Relaxed structures from a DFT study of these cases:
- the reaction Si(nPr)(OMe)3 → C6H15O3Si* + H* (by C-H scission, with the H going to the surface's N; Si(nPr)(OMe)3 = trimethoxy(propyl)silane) on bare TiN(100)
- the reaction Si(nPr)(OMe)3 → Si(nPr)(OMe)2* + OMe* (Si(nPr)(OMe)3 = trimethoxy(propyl)silane) on bare TiN(100)
- trimethoxy(propyl)silane adsorbed on bare TiN(100)

They can include metastable forms and reference structures, such as a clean host or a free molecule. Learned potentials proposed many of the starting structures, and made any amorphous part.

A slab (C6H16N52O3SiTi52), relaxed in r2SCAN+rVV10 with the first 52 atoms held:
130
Lattice="10.77 0 0 0 10.77 0 0 0 30" pbc="T T F"
N 0 0 6
Ti 2.071 0.414 6
N 4.142 0.828 6
Ti 6.214 1.243 6
N 8.285 1.657 6
Ti 10.356 2.071 6
N 1.657 2.485 6
Ti 3.728 2.9 6
N 5.799 3.314 6
Ti 7.87 3.728 6
N 9.942 4.142 6
Ti 1.243 4.557 6
N 3.314 4.971 6
Ti 5.385 5.385 6
N 7.456 5.799 6
Ti 9.527 6.214 6
N 0.828 6.628 6
Ti 2.9 7.042 6
N 4.971 7.456 6
Ti 7.042 7.87 6
N 9.113 8.285 6
Ti 0.414 8.699 6
N 2.485 9.113 6
Ti 4.557 9.527 6
N 6.628 9.942 6
Ti 8.699 10.356 6
Ti 0 0 8.112
N 2.071 0.414 8.112
Ti 4.142 0.828 8.112
N 6.214 1.243 8.112
Ti 8.285 1.657 8.112
N 10.356 2.071 8.112
Ti 1.657 2.485 8.112
N 3.728 2.9 8.112
Ti 5.799 3.314 8.112
N 7.87 3.728 8.112
Ti 9.942 4.142 8.112
N 1.243 4.557 8.112
Ti 3.314 4.971 8.112
N 5.385 5.385 8.112
Ti 7.456 5.799 8.112
N 9.527 6.214 8.112
Ti 0.828 6.628 8.112
N 2.9 7.042 8.112
Ti 4.971 7.456 8.112
N 7.042 7.87 8.112
Ti 9.113 8.285 8.112
N 0.414 8.699 8.112
Ti 2.485 9.113 8.112
N 4.557 9.527 8.112
Ti 6.628 9.942 8.112
N 8.699 10.356 8.112
Ti 2.056 0.389 10.226
N 4.138 0.825 10.234
Ti 6.215 1.243 10.212
N 8.285 1.654 10.234
Ti 10.36 2.047 10.237
N 1.657 2.483 10.235
Ti 3.73 2.894 10.213
N 5.8 3.314 10.232
Ti 7.868 3.734 10.211
N 9.942 4.141 10.235
Ti 1.241 4.571 10.228
N 3.314 4.973 10.233
Ti 5.385 5.384 10.213
N 7.459 5.802 10.237
Ti 9.535 6.239 10.229
N 0.825 6.633 10.243
Ti 2.88 7.056 10.23
N 4.973 7.456 10.238
Ti 7.066 7.877 10.234
Ti 0.415 8.7 10.25
Ti 4.531 9.521 10.236
N 6.626 9.941 10.235
Ti 8.725 10.341 10.224
N 9.123 8.289 10.257
N 2.476 9.108 10.255
N 0.003 10.764 10.252
Ti 4.143 0.849 12.222
Ti 8.259 1.663 12.221
Ti 1.672 2.511 12.223
Ti 5.8 3.313 12.226
Ti 9.928 4.111 12.222
Ti 3.339 4.961 12.221
Ti 7.457 5.78 12.228
Ti 4.997 7.443 12.228
Ti 6.601 9.955 12.223
Ti 10.75 0.114 12.314
N 2.077 0.441 12.333
Ti 0.841 6.523 12.255
Ti 9.013 8.276 12.337
Ti 2.583 9.118 12.333
N 8.678 10.378 12.323
N 6.211 1.25 12.387
N 10.349 2.083 12.41
N 3.735 2.901 12.389
N 7.863 3.727 12.384
N 1.25 4.545 12.393
N 5.388 5.377 12.385
N 9.52 6.19 12.356
N 2.919 7.021 12.357
N 7.03 7.865 12.411
N 4.568 9.534 12.409
N 0.428 8.65 12.664
O 9.357 8.517 14.364
Si 0.376 8.905 14.419
O 2.19 9.157 14.378
H 0.108 6.055 14.557
O 0.036 10.572 14.567
H 1.837 6.457 14.662
H 1.804 0.801 15.014
H 8.16 10.089 14.97
H 4.043 9.674 15.067
C 0.914 6.348 15.25
H 0.284 1.695 15.281
H 7.532 8.446 15.289
C 8.43 9.069 15.271
C 0.771 0.722 15.364
C 3.165 9.11 15.395
H 3.476 8.076 15.595
H 1.367 4.282 15.734
C 0.546 7.701 15.876
C 1.107 5.213 16.247
H 8.854 9.112 16.281
H 2.794 9.549 16.326
H 0.763 0.407 16.412
H 10.379 7.59 16.424
H 1.315 7.979 16.599
H 0.195 5.042 16.823
H 1.909 5.447 16.951

A slab (C6H16N52O3SiTi52), relaxed in r2SCAN+rVV10 with the first 52 atoms held:
130
Lattice="10.77 0 0 0 10.77 0 0 0 30" pbc="T T F"
N 0 0 6
Ti 2.071 0.414 6
N 4.142 0.828 6
Ti 6.214 1.243 6
N 8.285 1.657 6
Ti 10.356 2.071 6
N 1.657 2.485 6
Ti 3.728 2.9 6
N 5.799 3.314 6
Ti 7.87 3.728 6
N 9.942 4.142 6
Ti 1.243 4.557 6
N 3.314 4.971 6
Ti 5.385 5.385 6
N 7.456 5.799 6
Ti 9.527 6.214 6
N 0.828 6.628 6
Ti 2.9 7.042 6
N 4.971 7.456 6
Ti 7.042 7.87 6
N 9.113 8.285 6
Ti 0.414 8.699 6
N 2.485 9.113 6
Ti 4.557 9.527 6
N 6.628 9.942 6
Ti 8.699 10.356 6
Ti 0 0 8.112
N 2.071 0.414 8.112
Ti 4.142 0.828 8.112
N 6.214 1.243 8.112
Ti 8.285 1.657 8.112
N 10.356 2.071 8.112
Ti 1.657 2.485 8.112
N 3.728 2.9 8.112
Ti 5.799 3.314 8.112
N 7.87 3.728 8.112
Ti 9.942 4.142 8.112
N 1.243 4.557 8.112
Ti 3.314 4.971 8.112
N 5.385 5.385 8.112
Ti 7.456 5.799 8.112
N 9.527 6.214 8.112
Ti 0.828 6.628 8.112
N 2.9 7.042 8.112
Ti 4.971 7.456 8.112
N 7.042 7.87 8.112
Ti 9.113 8.285 8.112
N 0.414 8.699 8.112
Ti 2.485 9.113 8.112
N 4.557 9.527 8.112
Ti 6.628 9.942 8.112
N 8.699 10.356 8.112
Ti 2.058 0.412 10.234
N 4.14 0.827 10.242
Ti 6.217 1.243 10.223
N 8.286 1.655 10.238
Ti 10.358 2.055 10.235
N 1.656 2.484 10.238
Ti 3.728 2.899 10.227
N 5.8 3.314 10.241
Ti 7.872 3.732 10.225
N 9.942 4.142 10.244
Ti 1.241 4.553 10.224
N 3.313 4.971 10.24
Ti 5.385 5.387 10.226
N 7.457 5.801 10.238
Ti 9.525 6.229 10.233
N 0.827 6.629 10.242
Ti 2.897 7.041 10.223
N 4.973 7.458 10.242
Ti 7.055 7.873 10.236
N 9.113 8.286 10.243
Ti 0.4 8.709 10.236
N 2.482 9.112 10.242
Ti 4.557 9.527 10.221
N 6.631 9.942 10.238
Ti 8.714 10.346 10.237
N 0 10.768 10.243
Ti 4.144 0.827 12.233
Ti 8.28 1.66 12.23
Ti 1.658 2.489 12.23
Ti 5.798 3.314 12.236
Ti 9.942 4.141 12.233
Ti 3.315 4.971 12.236
Ti 7.453 5.797 12.23
Ti 0.833 6.624 12.232
Ti 4.968 7.457 12.234
Ti 2.491 9.11 12.231
Ti 6.622 9.944 12.229
Ti 9.115 8.29 12.299
Ti 10.767 10.766 12.299
N 2.08 0.414 12.391
N 6.211 1.245 12.391
N 10.354 2.078 12.395
N 3.728 2.9 12.398
N 7.868 3.73 12.399
N 1.244 4.555 12.396
N 5.385 5.385 12.396
N 9.531 6.206 12.393
N 2.901 7.041 12.398
N 7.034 7.87 12.392
N 0.43 8.688 12.366
N 4.556 9.528 12.397
N 8.685 10.365 12.364
O 9.189 8.415 14.59
O 10.697 10.636 14.593
H 1.635 0.977 14.858
H 8.089 1.154 14.941
H 8.808 6.413 14.854
H 7.088 10.493 14.884
H 0.107 1.858 15.138
H 7.412 7.494 15.128
C 0.636 0.915 15.289
C 8.484 7.361 15.284
H 1.826 8.641 15.479
C 7.539 0.446 15.576
H 5.767 1.684 15.604
H 0.804 7.197 15.626
Si 9.84 9.594 15.554
C 1.172 8.082 16.157
C 6.435 1.188 16.313
H 0.715 0.688 16.355
H 8.719 7.376 16.352
C 8.527 10.491 16.498
O 0.089 8.891 16.616
H 5.838 0.5 16.918
H 6.849 1.947 16.981
H 1.745 7.764 17.027
H 7.991 9.779 17.137
H 8.998 0.434 17.184

A slab (C6H16N52O3SiTi52), relaxed in r2SCAN+rVV10 with the first 52 atoms held:
130
Lattice="10.77 0 0 0 10.77 0 0 0 30" pbc="T T F"
N 0 0 6
Ti 2.071 0.414 6
N 4.142 0.828 6
Ti 6.214 1.243 6
N 8.285 1.657 6
Ti 10.356 2.071 6
N 1.657 2.485 6
Ti 3.728 2.9 6
N 5.799 3.314 6
Ti 7.87 3.728 6
N 9.942 4.142 6
Ti 1.243 4.557 6
N 3.314 4.971 6
Ti 5.385 5.385 6
N 7.456 5.799 6
Ti 9.527 6.214 6
N 0.828 6.628 6
Ti 2.9 7.042 6
N 4.971 7.456 6
Ti 7.042 7.87 6
N 9.113 8.285 6
Ti 0.414 8.699 6
N 2.485 9.113 6
Ti 4.557 9.527 6
N 6.628 9.942 6
Ti 8.699 10.356 6
Ti 0 0 8.112
N 2.071 0.414 8.112
Ti 4.142 0.828 8.112
N 6.214 1.243 8.112
Ti 8.285 1.657 8.112
N 10.356 2.071 8.112
Ti 1.657 2.485 8.112
N 3.728 2.9 8.112
Ti 5.799 3.314 8.112
N 7.87 3.728 8.112
Ti 9.942 4.142 8.112
N 1.243 4.557 8.112
Ti 3.314 4.971 8.112
N 5.385 5.385 8.112
Ti 7.456 5.799 8.112
N 9.527 6.214 8.112
Ti 0.828 6.628 8.112
N 2.9 7.042 8.112
Ti 4.971 7.456 8.112
N 7.042 7.87 8.112
Ti 9.113 8.285 8.112
N 0.414 8.699 8.112
Ti 2.485 9.113 8.112
N 4.557 9.527 8.112
Ti 6.628 9.942 8.112
N 8.699 10.356 8.112
Ti 2.075 0.417 10.213
N 4.144 0.826 10.236
Ti 6.217 1.221 10.241
N 8.285 1.654 10.238
Ti 10.358 2.068 10.214
N 1.658 2.486 10.232
Ti 3.727 2.903 10.213
N 5.799 3.313 10.237
Ti 7.868 3.736 10.228
N 9.941 4.144 10.235
Ti 1.243 4.555 10.214
N 3.315 4.973 10.236
Ti 5.388 5.408 10.227
N 7.454 5.802 10.238
Ti 9.515 6.228 10.226
N 0.83 6.627 10.236
Ti 2.919 7.048 10.232
N 9.106 8.281 10.25
Ti 0.391 8.694 10.233
N 2.484 9.115 10.235
Ti 4.58 9.516 10.225
Ti 8.684 10.332 10.229
N 10.767 10.768 10.235
N 4.977 7.461 10.252
Ti 7.042 7.875 10.265
N 6.63 9.938 10.256
Ti 0.002 0.023 12.223
Ti 4.12 0.835 12.226
Ti 8.298 1.682 12.228
Ti 1.658 2.486 12.228
Ti 5.789 3.285 12.229
Ti 9.964 4.134 12.224
Ti 3.314 4.95 12.229
Ti 7.471 5.694 12.233
Ti 0.855 6.613 12.227
Ti 2.456 9.13 12.223
Ti 4.856 7.449 12.325
Ti 9.222 8.293 12.323
N 4.535 9.549 12.328
Ti 6.612 10.048 12.317
N 8.706 10.381 12.338
N 2.069 0.423 12.386
N 6.207 1.253 12.419
N 10.363 2.072 12.389
N 3.722 2.9 12.388
N 7.877 3.721 12.407
N 1.245 4.549 12.386
N 5.383 5.365 12.352
N 9.542 6.193 12.36
N 2.884 7.036 12.411
N 0.428 8.707 12.409
N 7.054 7.831 12.57
O 5.233 7.669 14.347
Si 7.023 7.948 14.325
O 8.823 8.29 14.366
O 6.699 9.617 14.6
H 5.57 5.27 14.886
H 8.119 5.869 14.899
H 4.093 9.25 15.033
H 8.486 10.594 15.036
H 10.651 8.721 15.165
H 6.976 0.722 15.347
H 10.149 7.025 15.339
C 4.361 8.221 15.304
C 7.316 6.418 15.428
H 3.456 7.608 15.354
C 9.797 8.065 15.357
C 7.458 10.514 15.4
H 7.337 3.628 15.516
C 6.189 5.443 15.77
C 6.723 4.11 16.284
H 4.832 8.238 16.293
H 7.821 6.724 16.353
H 9.406 8.283 16.356
H 7.467 10.181 16.443
H 5.912 3.425 16.544
H 5.526 5.891 16.516
H 7.35 4.245 17.17

A slab (C6H16N52O3SiTi52), relaxed in r2SCAN+rVV10 with the first 52 atoms held:
130
Lattice="10.77 0 0 0 10.77 0 0 0 30" pbc="T T F"
N 0 0 6
Ti 2.071 0.414 6
N 4.142 0.828 6
Ti 6.214 1.243 6
N 8.285 1.657 6
Ti 10.356 2.071 6
N 1.657 2.485 6
Ti 3.728 2.9 6
N 5.799 3.314 6
Ti 7.87 3.728 6
N 9.942 4.142 6
Ti 1.243 4.557 6
N 3.314 4.971 6
Ti 5.385 5.385 6
N 7.456 5.799 6
Ti 9.527 6.214 6
N 0.828 6.628 6
Ti 2.9 7.042 6
N 4.971 7.456 6
Ti 7.042 7.87 6
N 9.113 8.285 6
Ti 0.414 8.699 6
N 2.485 9.113 6
Ti 4.557 9.527 6
N 6.628 9.942 6
Ti 8.699 10.356 6
Ti 0 0 8.112
N 2.071 0.414 8.112
Ti 4.142 0.828 8.112
N 6.214 1.243 8.112
Ti 8.285 1.657 8.112
N 10.356 2.071 8.112
Ti 1.657 2.485 8.112
N 3.728 2.9 8.112
Ti 5.799 3.314 8.112
N 7.87 3.728 8.112
Ti 9.942 4.142 8.112
N 1.243 4.557 8.112
Ti 3.314 4.971 8.112
N 5.385 5.385 8.112
Ti 7.456 5.799 8.112
N 9.527 6.214 8.112
Ti 0.828 6.628 8.112
N 2.9 7.042 8.112
Ti 4.971 7.456 8.112
N 7.042 7.87 8.112
Ti 9.113 8.285 8.112
N 0.414 8.699 8.112
Ti 2.485 9.113 8.112
N 4.557 9.527 8.112
Ti 6.628 9.942 8.112
N 8.699 10.356 8.112
Ti 2.07 0.412 10.227
N 4.141 0.827 10.239
Ti 6.214 1.243 10.225
N 8.286 1.656 10.241
Ti 10.357 2.068 10.224
N 1.655 2.488 10.24
Ti 3.726 2.899 10.227
N 5.799 3.315 10.24
Ti 7.869 3.732 10.222
N 9.941 4.145 10.243
Ti 1.241 4.571 10.237
N 3.313 4.971 10.237
Ti 5.381 5.386 10.223
N 7.459 5.801 10.243
Ti 9.538 6.23 10.234
N 0.827 6.628 10.243
Ti 2.882 7.038 10.233
N 4.971 7.456 10.243
Ti 7.06 7.872 10.234
N 9.114 8.285 10.242
Ti 0.403 8.683 10.246
N 2.483 9.111 10.239
Ti 4.559 9.526 10.223
N 6.63 9.941 10.237
Ti 8.704 10.344 10.235
N 0.001 10.766 10.235
Ti 0.002 0.01 12.229
Ti 4.143 0.831 12.234
Ti 8.282 1.662 12.232
Ti 1.656 2.485 12.234
Ti 5.8 3.313 12.236
Ti 9.938 4.139 12.233
Ti 3.32 4.968 12.23
Ti 7.454 5.793 12.234
Ti 4.973 7.456 12.232
Ti 2.495 9.117 12.228
Ti 6.623 9.944 12.229
Ti 0.824 6.625 12.302
Ti 9.114 8.281 12.3
N 2.074 0.416 12.392
N 6.213 1.244 12.396
N 10.356 2.072 12.396
N 3.728 2.899 12.399
N 7.868 3.727 12.395
N 1.244 4.548 12.395
N 5.383 5.383 12.396
N 9.517 6.198 12.362
N 2.909 7.044 12.389
N 7.035 7.869 12.394
N 0.424 8.713 12.387
N 4.559 9.529 12.397
N 8.696 10.366 12.386
O 0.714 6.731 14.59
O 9.278 8.252 14.579
H 10.441 0.118 14.673
H 1.783 5.015 14.918
H 1.783 9.479 14.907
H 8.054 9.877 14.94
H 1.926 1.216 15
H 2.722 6.522 15.079
H 7.277 8.275 15.05
C 1.767 6.038 15.293
C 8.173 8.849 15.287
Si 10.7 7.961 15.382
C 0.233 0.028 15.617
H 0.6 2.166 15.692
C 0.983 9.461 15.659
C 1.155 1.228 15.776
H 9.741 5.476 16.238
H 10.233 0.047 16.396
H 1.572 6.04 16.367
H 8.357 8.839 16.364
H 1.48 9.348 16.63
H 1.656 1.21 16.747
H 8.439 6.467 16.921
O 10.301 7.392 16.866
C 9.501 6.221 17.004
H 9.689 5.794 17.988

A slab (C6H16N52O3SiTi52), relaxed in r2SCAN+rVV10 with the first 52 atoms held:
130
Lattice="10.77 0 0 0 10.77 0 0 0 30" pbc="T T F"
N 0 0 6
Ti 2.071 0.414 6
N 4.142 0.828 6
Ti 6.214 1.243 6
N 8.285 1.657 6
Ti 10.356 2.071 6
N 1.657 2.485 6
Ti 3.728 2.9 6
N 5.799 3.314 6
Ti 7.87 3.728 6
N 9.942 4.142 6
Ti 1.243 4.557 6
N 3.314 4.971 6
Ti 5.385 5.385 6
N 7.456 5.799 6
Ti 9.527 6.214 6
N 0.828 6.628 6
Ti 2.9 7.042 6
N 4.971 7.456 6
Ti 7.042 7.87 6
N 9.113 8.285 6
Ti 0.414 8.699 6
N 2.485 9.113 6
Ti 4.557 9.527 6
N 6.628 9.942 6
Ti 8.699 10.356 6
Ti 0 0 8.112
N 2.071 0.414 8.112
Ti 4.142 0.828 8.112
N 6.214 1.243 8.112
Ti 8.285 1.657 8.112
N 10.356 2.071 8.112
Ti 1.657 2.485 8.112
N 3.728 2.9 8.112
Ti 5.799 3.314 8.112
N 7.87 3.728 8.112
Ti 9.942 4.142 8.112
N 1.243 4.557 8.112
Ti 3.314 4.971 8.112
N 5.385 5.385 8.112
Ti 7.456 5.799 8.112
N 9.527 6.214 8.112
Ti 0.828 6.628 8.112
N 2.9 7.042 8.112
Ti 4.971 7.456 8.112
N 7.042 7.87 8.112
Ti 9.113 8.285 8.112
N 0.414 8.699 8.112
Ti 2.485 9.113 8.112
N 4.557 9.527 8.112
Ti 6.628 9.942 8.112
N 8.699 10.356 8.112
Ti 2.056 0.392 10.229
N 4.139 0.826 10.235
Ti 6.216 1.244 10.213
N 8.286 1.654 10.236
Ti 10.36 2.048 10.241
N 1.657 2.482 10.237
Ti 3.73 2.895 10.213
N 5.8 3.314 10.233
Ti 7.869 3.732 10.213
N 9.942 4.14 10.237
Ti 1.242 4.564 10.228
N 3.314 4.973 10.235
Ti 5.386 5.382 10.215
N 7.458 5.801 10.236
Ti 9.529 6.236 10.226
N 0.826 6.63 10.239
Ti 2.886 7.056 10.226
N 4.973 7.456 10.236
Ti 7.061 7.876 10.232
N 2.478 9.11 10.25
Ti 4.534 9.522 10.232
N 6.627 9.942 10.235
Ti 8.723 10.343 10.225
N 9.12 8.289 10.253
Ti 0.415 8.702 10.263
N 0.002 10.766 10.256
Ti 4.144 0.851 12.223
Ti 8.261 1.664 12.225
Ti 1.67 2.51 12.228
Ti 5.8 3.314 12.228
Ti 9.931 4.114 12.229
Ti 3.337 4.962 12.225
Ti 7.456 5.778 12.228
Ti 0.844 6.523 12.232
Ti 4.997 7.442 12.228
Ti 6.599 9.957 12.223
Ti 10.752 0.106 12.318
N 2.078 0.44 12.337
Ti 9 8.274 12.327
Ti 2.594 9.122 12.323
N 8.677 10.377 12.328
N 6.212 1.251 12.387
N 10.35 2.081 12.417
N 3.735 2.901 12.389
N 7.864 3.728 12.387
N 1.249 4.55 12.407
N 5.387 5.377 12.386
N 9.525 6.193 12.351
N 2.914 7.021 12.361
N 7.027 7.864 12.411
N 4.57 9.536 12.408
N 0.428 8.658 12.574
O 9.377 8.492 14.349
Si 0.396 8.78 14.329
O 2.194 9.131 14.365
O 0.065 10.45 14.596
H 9.773 6.059 14.88
H 1.523 6.727 14.946
H 1.844 0.67 15.03
H 8.231 10.068 15.037
H 4.013 9.602 15.166
H 0.328 1.559 15.338
C 8.504 9.04 15.307
C 0.817 0.584 15.395
H 3.531 7.904 15.372
H 7.602 8.424 15.359
C 3.166 8.94 15.366
C 0.7 7.266 15.45
H 0.796 4.486 15.635
C 10.354 6.274 15.78
H 8.976 9.06 16.296
H 0.828 0.255 16.438
C 0.131 4.972 16.357
H 1.176 7.597 16.383
H 2.766 9.173 16.358
H 9.651 6.726 16.487
H 10.099 4.27 16.599
H 0.709 5.149 17.268

A slab (C6H16N52O3SiTi52), relaxed in r2SCAN+rVV10 with the first 52 atoms held:
130
Lattice="10.77 0 0 0 10.77 0 0 0 30" pbc="T T F"
N 0 0 6
Ti 2.071 0.414 6
N 4.142 0.828 6
Ti 6.214 1.243 6
N 8.285 1.657 6
Ti 10.356 2.071 6
N 1.657 2.485 6
Ti 3.728 2.9 6
N 5.799 3.314 6
Ti 7.87 3.728 6
N 9.942 4.142 6
Ti 1.243 4.557 6
N 3.314 4.971 6
Ti 5.385 5.385 6
N 7.456 5.799 6
Ti 9.527 6.214 6
N 0.828 6.628 6
Ti 2.9 7.042 6
N 4.971 7.456 6
Ti 7.042 7.87 6
N 9.113 8.285 6
Ti 0.414 8.699 6
N 2.485 9.113 6
Ti 4.557 9.527 6
N 6.628 9.942 6
Ti 8.699 10.356 6
Ti 0 0 8.112
N 2.071 0.414 8.112
Ti 4.142 0.828 8.112
N 6.214 1.243 8.112
Ti 8.285 1.657 8.112
N 10.356 2.071 8.112
Ti 1.657 2.485 8.112
N 3.728 2.9 8.112
Ti 5.799 3.314 8.112
N 7.87 3.728 8.112
Ti 9.942 4.142 8.112
N 1.243 4.557 8.112
Ti 3.314 4.971 8.112
N 5.385 5.385 8.112
Ti 7.456 5.799 8.112
N 9.527 6.214 8.112
Ti 0.828 6.628 8.112
N 2.9 7.042 8.112
Ti 4.971 7.456 8.112
N 7.042 7.87 8.112
Ti 9.113 8.285 8.112
N 0.414 8.699 8.112
Ti 2.485 9.113 8.112
N 4.557 9.527 8.112
Ti 6.628 9.942 8.112
N 8.699 10.356 8.112
Ti 2.073 0.414 10.223
N 4.142 0.828 10.241
Ti 6.214 1.243 10.228
N 8.286 1.655 10.242
Ti 10.356 2.071 10.222
N 1.655 2.488 10.242
Ti 3.726 2.9 10.226
N 5.799 3.315 10.241
Ti 7.87 3.732 10.223
N 9.941 4.145 10.238
Ti 1.241 4.57 10.236
N 3.313 4.971 10.237
Ti 5.382 5.386 10.225
N 7.459 5.801 10.239
Ti 9.537 6.228 10.236
N 0.827 6.628 10.243
Ti 2.883 7.038 10.235
N 4.971 7.456 10.244
Ti 7.059 7.872 10.234
N 9.115 8.285 10.242
Ti 0.405 8.683 10.235
N 2.484 9.112 10.242
Ti 4.561 9.526 10.223
N 6.63 9.94 10.237
Ti 8.702 10.342 10.234
N 0.002 10.766 10.242
Ti 0.003 0.004 12.231
Ti 4.143 0.829 12.236
Ti 8.285 1.66 12.233
Ti 1.656 2.482 12.235
Ti 5.799 3.313 12.235
Ti 9.939 4.138 12.228
Ti 3.316 4.967 12.23
Ti 7.453 5.794 12.23
Ti 4.972 7.457 12.234
Ti 2.489 9.117 12.231
Ti 6.624 9.943 12.23
Ti 0.823 6.631 12.299
Ti 9.117 8.28 12.298
N 2.073 0.416 12.398
N 6.214 1.243 12.399
N 10.356 2.071 12.397
N 3.728 2.899 12.396
N 7.869 3.725 12.391
N 1.244 4.548 12.393
N 5.383 5.383 12.399
N 9.518 6.199 12.364
N 2.907 7.045 12.394
N 7.035 7.868 12.394
N 0.425 8.714 12.366
N 4.559 9.529 12.397
N 8.699 10.365 12.39
O 0.695 6.705 14.589
O 9.241 8.212 14.586
H 9.383 4.607 14.917
H 7.966 5.628 14.949
H 2.702 6.361 14.875
H 8.147 9.93 14.858
H 1.646 4.939 15.105
H 7.248 8.407 15.116
C 1.754 6.01 15.284
C 8.194 8.925 15.281
H 1.858 9.161 15.531
H 0.395 10.164 15.475
H 7.4 3.323 15.643
C 8.662 5.077 15.598
Si 10.292 7.369 15.551
C 0.997 9.507 16.113
C 7.899 3.995 16.345
H 8.413 8.991 16.349
H 1.719 6.223 16.356
C 9.395 6.067 16.511
O 0.226 8.405 16.594
H 8.572 3.399 16.966
H 7.139 4.432 16.998
H 1.352 10.071 16.975
H 10.105 5.533 17.154
H 8.685 6.548 17.194

A slab (C6H16N52O3SiTi52), relaxed in r2SCAN+rVV10 with the first 52 atoms held:
130
Lattice="10.77 0 0 0 10.77 0 0 0 30" pbc="T T F"
N 0 0 6
Ti 2.071 0.414 6
N 4.142 0.828 6
Ti 6.214 1.243 6
N 8.285 1.657 6
Ti 10.356 2.071 6
N 1.657 2.485 6
Ti 3.728 2.9 6
N 5.799 3.314 6
Ti 7.87 3.728 6
N 9.942 4.142 6
Ti 1.243 4.557 6
N 3.314 4.971 6
Ti 5.385 5.385 6
N 7.456 5.799 6
Ti 9.527 6.214 6
N 0.828 6.628 6
Ti 2.9 7.042 6
N 4.971 7.456 6
Ti 7.042 7.87 6
N 9.113 8.285 6
Ti 0.414 8.699 6
N 2.485 9.113 6
Ti 4.557 9.527 6
N 6.628 9.942 6
Ti 8.699 10.356 6
Ti 0 0 8.112
N 2.071 0.414 8.112
Ti 4.142 0.828 8.112
N 6.214 1.243 8.112
Ti 8.285 1.657 8.112
N 10.356 2.071 8.112
Ti 1.657 2.485 8.112
N 3.728 2.9 8.112
Ti 5.799 3.314 8.112
N 7.87 3.728 8.112
Ti 9.942 4.142 8.112
N 1.243 4.557 8.112
Ti 3.314 4.971 8.112
N 5.385 5.385 8.112
Ti 7.456 5.799 8.112
N 9.527 6.214 8.112
Ti 0.828 6.628 8.112
N 2.9 7.042 8.112
Ti 4.971 7.456 8.112
N 7.042 7.87 8.112
Ti 9.113 8.285 8.112
N 0.414 8.699 8.112
Ti 2.485 9.113 8.112
N 4.557 9.527 8.112
Ti 6.628 9.942 8.112
N 8.699 10.356 8.112
Ti 2.043 0.412 10.214
N 4.135 0.824 10.237
Ti 6.219 1.22 10.233
N 8.286 1.66 10.236
Ti 10.364 2.041 10.21
N 1.657 2.484 10.233
Ti 3.727 2.898 10.212
N 5.8 3.313 10.237
Ti 7.871 3.738 10.225
N 9.945 4.136 10.233
Ti 1.242 4.55 10.212
N 3.315 4.968 10.235
Ti 5.387 5.41 10.233
N 7.453 5.806 10.24
Ti 9.517 6.22 10.226
N 0.83 6.631 10.238
Ti 2.917 7.044 10.238
N 4.972 7.46 10.246
Ti 7.031 7.879 10.221
N 9.11 8.284 10.242
Ti 0.405 8.725 10.214
N 2.486 9.114 10.236
Ti 4.573 9.516 10.238
N 6.636 9.941 10.244
Ti 8.713 10.351 10.232
N 10.767 10.768 10.269
Ti 4.127 0.839 12.222
Ti 8.304 1.684 12.225
Ti 1.654 2.482 12.226
Ti 5.788 3.294 12.227
Ti 9.963 4.149 12.219
Ti 3.311 4.941 12.228
Ti 7.478 5.692 12.234
Ti 0.854 6.604 12.223
Ti 9.222 8.29 12.227
Ti 2.46 9.132 12.223
Ti 4.838 7.427 12.301
Ti 6.6 10.083 12.289
N 8.697 10.358 12.349
N 2.077 0.423 12.358
N 6.208 1.264 12.407
N 10.357 2.085 12.353
N 3.721 2.898 12.386
N 7.879 3.726 12.4
N 1.245 4.546 12.386
N 5.387 5.372 12.375
N 9.539 6.211 12.385
N 2.883 7.034 12.413
N 0.419 8.689 12.357
N 4.544 9.537 12.365
Ti 10.765 0.023 12.537
N 7.089 7.832 12.693
Si 6.784 8.1 14.338
O 0.04 10.706 14.421
O 5.209 7.558 14.514
O 6.678 9.758 14.536
H 8.535 5.563 14.695
H 1.209 9.1 14.986
H 6.073 5.229 15.134
H 8.55 10.533 15.065
C 1.012 10.158 15.243
H 1.968 10.701 15.162
H 7.14 0.839 15.259
H 4.077 9.122 15.273
H 3.355 7.493 15.365
C 7.502 10.586 15.372
C 4.277 8.065 15.468
H 8.869 7.894 15.555
C 8.093 5.87 15.652
C 7.895 7.394 15.652
C 6.821 5.072 15.916
H 7.041 4.003 15.957
H 0.698 10.188 16.296
H 8.844 5.612 16.406
H 7.393 10.282 16.415
H 4.669 7.943 16.481
H 7.502 7.713 16.628
H 6.369 5.359 16.87
